Relaxed surfaces of Co (Fm-3m)

Miller indices refer to the conventional cell with roughly a = 3.5 Å. A slab's termination, or an adsorbate's site, needn't be the most stable one. Unless it was free, the lattice is the bulk crystal's, which may come from another functional.

A (111) slab with F added as an adsorbate (Co35F, net moment 64.2 μB), relaxed in r2SCAN with the first 21 atoms held:
36
Lattice="-1.2421 6.4543 0 -6.2106 2.1514 0 0 0 22.1335" pbc="T T F"
Co 0 0 5.817
Co -3.726 2.151 5.817
Co -1.242 2.151 5.817
Co -4.968 4.303 5.817
Co -2.484 4.303 5.817
Co -6.211 6.454 5.817
Co -3.726 6.454 5.817
Co -2.484 1.434 7.771
Co -6.211 3.586 7.771
Co -3.726 3.586 7.771
Co -1.242 3.586 7.771
Co -4.968 5.737 7.771
Co -2.484 5.737 7.771
Co -6.211 7.889 7.771
Co -1.242 0.717 9.817
Co -4.968 2.869 9.817
Co -2.484 2.869 9.817
Co -6.211 5.02 9.817
Co -3.726 5.02 9.817
Co -1.242 5.02 9.817
Co -4.968 7.171 9.817
Co 0 0 11.889
Co -3.738 2.148 11.857
Co -1.233 2.143 11.857
Co -4.977 4.296 11.854
Co -2.482 4.315 11.857
Co -6.213 6.465 11.854
Co -3.716 6.451 11.854
Co -2.518 1.455 13.783
Co -1.243 3.546 13.783
Co -3.692 3.605 13.783
Co -4.968 5.737 13.78
Co -6.198 3.642 13.873
Co -2.539 5.72 13.873
Co -6.169 7.85 13.873
F 0 0 15.258

A (111) slab with F added as an adsorbate (Co35F, net moment 64.3 μB), relaxed in r2SCAN with the first 21 atoms held:
36
Lattice="-1.2421 6.4543 0 -6.2106 2.1514 0 0 0 22.1335" pbc="T T F"
Co 0 0 5.817
Co -3.726 2.151 5.817
Co -1.242 2.151 5.817
Co -4.968 4.303 5.817
Co -2.484 4.303 5.817
Co -6.211 6.454 5.817
Co -3.726 6.454 5.817
Co -2.484 1.434 7.771
Co -6.211 3.586 7.771
Co -3.726 3.586 7.771
Co -1.242 3.586 7.771
Co -4.968 5.737 7.771
Co -2.484 5.737 7.771
Co -6.211 7.889 7.771
Co -1.242 0.717 9.817
Co -4.968 2.869 9.817
Co -2.484 2.869 9.817
Co -6.211 5.02 9.817
Co -3.726 5.02 9.817
Co -1.242 5.02 9.817
Co -4.968 7.171 9.817
Co -6.211 2.16 11.832
Co -3.726 2.151 11.817
Co -2.477 4.299 11.832
Co -3.734 6.45 11.832
Co -1.237 2.156 11.898
Co -4.975 4.305 11.898
Co -6.209 6.447 11.898
Co -2.535 1.393 13.777
Co -3.665 3.562 13.777
Co -2.484 5.737 13.782
Co -6.221 7.953 13.777
Co -6.231 3.558 13.898
Co -1.256 3.618 13.898
Co -4.934 5.733 13.898
F -6.211 5.02 15.315
